Relaxed structures: LaScO3/SrSnO3 on GdScO3(001)

Each layer is strained to the substrate's lattice, and an alloy is one ordered cell. In a superlattice, the layers' middles were held while the interfaces relaxed.

A superlattice of the two layers (La11O72Sc11Sn13Sr13), relaxed in r2SCAN:
120
Lattice="5.601 0 0 0 5.601 0 0 -0.0554 49.6962" pbc="T T T"
O 3.936 1.161 0.361
O 4.425 3.931 0.371
O 0.462 0.119 2.078
La 5.548 2.572 2.059
O 2.343 2.891 2.07
La 2.825 5.399 2.061
O 3.926 1.119 3.719
O 4.475 3.914 3.72
Sc 2.816 2.794 4.148
Sc 5.589 5.592 4.131
O 1.132 1.667 4.541
O 1.674 4.469 4.53
La 2.738 0.205 6.195
O 3.318 2.657 6.198
La 0.064 3.008 6.195
O 5.083 5.455 6.199
O 1.139 1.665 7.838
O 1.662 4.465 7.838
Sc 0 0 8.263
Sc 2.8 2.8 8.263
O 3.939 1.136 8.688
O 4.462 3.936 8.688
O 0.519 0.14 10.329
La 5.54 2.589 10.329
O 2.281 2.94 10.329
La 2.862 5.389 10.329
O 3.939 1.136 11.969
O 4.462 3.936 11.969
Sc 0 0 12.395
Sc 2.8 2.8 12.395
O 1.139 1.665 12.82
O 1.662 4.465 12.82
La 2.739 0.212 14.46
O 3.32 2.661 14.46
La 0.061 3.012 14.46
O 5.082 5.461 14.46
O 1.137 1.67 16.1
O 1.66 4.47 16.102
Sc 5.596 0.008 16.529
Sc 2.802 2.805 16.53
O 3.933 1.137 16.956
O 4.463 3.942 16.965
O 0.504 0.152 18.594
La 5.537 2.607 18.62
O 2.298 2.938 18.59
La 2.851 5.401 18.611
O 3.927 1.145 20.256
O 4.464 3.935 20.321
Sc 0.017 0.019 20.653
Sc 2.77 2.807 20.651
O 1.077 1.726 21.021
O 1.626 4.45 20.996
La 0.042 3.031 22.643
Sr 2.76 0.188 22.672
O 3.227 2.751 22.767
O 5.246 5.512 22.771
O 1.122 1.708 24.511
O 1.645 4.462 24.532
Sn 5.578 0.032 24.797
Sn 2.832 2.823 24.796
O 4.494 3.936 25.047
O 3.92 1.142 25.068
O 0.255 0.033 26.862
Sr 0.017 2.767 26.89
O 2.557 2.826 26.865
Sr 2.79 5.56 26.894
O 4.487 1.663 28.84
O 3.926 4.461 28.836
Sn 0.018 -0.021 28.942
Sn 2.79 2.777 28.941
O 1.719 1.068 29.055
O 1.091 3.871 29.052
O 5.495 -0.007 31.018
O 2.911 2.796 31.017
Sr 5.575 2.76 31.027
Sr 2.831 5.558 31.028
Sn 0 -0.021 33.098
O 3.887 1.065 33.132
O 1.087 1.692 33.064
Sn 2.8 2.779 33.098
O 4.514 3.866 33.132
O 1.714 4.493 33.064
O 0.056 -0.026 35.173
Sr 2.79 -0.026 35.173
Sr 0.011 2.775 35.173
O 2.745 2.775 35.173
Sn 0 -0.03 37.247
O 4.514 1.684 37.213
Sn 2.8 2.771 37.247
O 3.887 4.484 37.213
O 1.714 1.057 37.281
O 1.087 3.857 37.281
Sr 2.811 -0.034 39.322
O 5.545 -0.034 39.322
O 2.856 2.766 39.322
Sr 5.59 2.766 39.322
O 1.085 1.679 41.337
O 1.715 4.48 41.339
Sn 0.005 -0.034 41.4
O 3.895 1.058 41.448
Sn 2.796 2.766 41.398
O 4.507 3.86 41.449
Sr 2.775 -0.019 43.468
O 2.666 2.743 43.466
Sr 0.028 2.782 43.466
O 0.135 5.548 43.475
O 4.511 1.667 45.415
O 3.89 4.46 45.415
Sn 2.817 2.757 45.539
Sn 5.589 -0.044 45.553
O 1.687 1.076 45.662
O 1.126 3.87 45.655
Sr 2.82 -0.041 47.596
O 3.059 2.717 47.624
Sr 5.598 2.752 47.586
O 5.37 5.522 47.599
O 1.09 1.664 49.502
O 1.733 4.447 49.512
Sn 2.769 2.729 49.682
Sc 0.042 5.522 49.654
